Relaxed structures: P6/mmm LaGa2(0001) on P63mc CdSe(10-10)

2 cells of LaGa2(0001) on 1 of CdSe(10-10), with [11-20] along [1-210]; the film is strained by +1.1% and −5.0% in the plane and +2.3% along its normal. The learned potential PET-MAD placed the film on the substrate, for up to three pairs of terminations. DFT then relaxed up to 6 Å on each side of the interface, with the rest of the substrate held and the rest of the film rigid, and the same atoms of each slab alone.

The interface (12 Cd, 12 Ga, 6 La and 12 Se atoms), relaxed in r2SCAN+rVV10:
42
Lattice="4.3285 0 0 0 7.0487 0 0 0 48" pbc="T T F"
Se 2.163 4.154 7.28
Cd 2.167 6.536 8.117
Cd 0 3.524 8.628
Se 0.001 0.805 8.748
Se 4.328 4.354 11.182
Cd 0.001 7.003 11.268
Se 2.164 0.87 12.46
Cd 2.164 3.523 12.46
Se 2.164 4.394 14.959
Cd 2.164 7.047 14.959
Se 0 0.87 16.209
Cd 0 3.523 16.209
Se 0 4.394 18.707
Cd 0 7.047 18.707
Se 2.164 0.87 19.957
Cd 2.164 3.523 19.957
Se 2.164 4.394 22.456
Cd 2.164 7.047 22.456
Se 0.002 0.85 23.749
Cd 4.327 3.496 23.652
Se 0.049 4.378 26.113
Cd 0.038 7.017 26.244
Cd 2.215 3.8 27.614
Se 2.203 0.872 27.664
La 0.055 2.431 29.741
La 2.221 5.975 29.975
Ga 0.058 0.1 31.862
Ga 2.222 3.561 31.953
Ga 0.058 4.716 32.109
Ga 2.223 1.201 32.299
La 2.223 5.866 34.322
La 0.059 2.38 34.355
Ga 0.058 0.04 36.61
Ga 2.221 1.175 36.609
Ga 2.222 3.565 36.61
Ga 0.057 4.699 36.609
La 0.065 2.369 38.827
La 2.23 5.893 38.827
Ga 0.06 0.033 40.846
Ga 2.225 3.557 40.846
Ga 2.224 1.164 40.851
Ga 0.06 4.688 40.851

The strained slab of P6/mmm LaGa2(0001) alone (12 Ga and 6 La atoms), relaxed in r2SCAN+rVV10:
18
Lattice="4.3285 0 0 0 7.0487 0 0 0 24" pbc="T T F"
La 0.081 2.419 6.473
La 2.245 5.943 6.473
Ga 0.081 0.091 8.625
Ga 2.245 1.218 8.589
Ga 2.245 3.615 8.624
Ga 0.081 4.742 8.588
La 0.082 2.429 10.916
La 2.246 5.953 10.916
Ga 0.08 0.103 13.172
Ga 2.243 1.237 13.171
Ga 2.244 3.627 13.172
Ga 0.079 4.762 13.171
La 0.087 2.431 15.389
La 2.252 5.956 15.389
Ga 0.083 0.095 17.408
Ga 2.246 1.226 17.413
Ga 2.247 3.62 17.408
Ga 0.082 4.751 17.413

The interface (12 Cd, 12 Ga, 6 La and 12 Se atoms), relaxed in r2SCAN+rVV10:
42
Lattice="4.3285 0 0 0 7.0487 0 0 0 48" pbc="T T F"
Se 2.163 4.154 7.213
Cd 2.167 6.536 8.05
Cd 0 3.524 8.561
Se 0.001 0.805 8.681
Se 4.328 4.354 11.115
Cd 0.001 7.003 11.2
Se 2.164 0.87 12.392
Cd 2.164 3.523 12.392
Se 2.164 4.394 14.892
Cd 2.164 7.047 14.892
Se 0 0.87 16.141
Cd 0 3.523 16.141
Se 0 4.394 18.64
Cd 0 7.047 18.64
Se 2.164 0.87 19.89
Cd 2.164 3.523 19.89
Se 2.164 4.394 22.389
Cd 2.164 7.047 22.389
Se 4.324 0.875 23.622
Cd 0 3.525 23.633
Se 0.056 4.397 26.13
Cd 4.294 7.02 26.109
Se 2.128 0.986 27.272
Cd 2.219 3.699 27.57
Ga 1.953 0.429 29.681
Ga 4.096 3.931 29.836
Ga 1.946 5.078 29.967
Ga 4.115 1.544 30.164
La 4.127 6.214 31.945
La 1.939 2.71 32.001
Ga 1.949 0.38 34.259
Ga 4.113 1.514 34.257
Ga 4.113 3.904 34.259
Ga 1.948 5.038 34.257
La 1.958 2.709 36.471
La 4.123 6.233 36.471
Ga 1.953 0.377 38.822
Ga 4.117 1.511 38.826
Ga 4.117 3.902 38.822
Ga 1.953 5.035 38.826
La 1.951 2.709 40.824
La 4.115 6.234 40.824

The strained slab of P6/mmm LaGa2(0001) alone (12 Ga and 6 La atoms), relaxed in r2SCAN+rVV10:
18
Lattice="4.3285 0 0 0 7.0487 0 0 0 24" pbc="T T F"
Ga 1.944 0.414 6.509
Ga 4.108 1.548 6.509
Ga 4.109 3.938 6.509
Ga 1.944 5.072 6.509
La 1.944 2.743 8.507
La 4.108 6.268 8.507
Ga 1.943 0.414 10.846
Ga 4.106 1.549 10.845
Ga 4.107 3.938 10.846
Ga 1.942 5.073 10.845
La 1.952 2.743 13.058
La 4.117 6.268 13.058
Ga 1.947 0.412 15.409
Ga 4.111 1.546 15.413
Ga 4.111 3.936 15.409
Ga 1.947 5.07 15.413
La 1.945 2.744 17.411
La 4.109 6.268 17.411
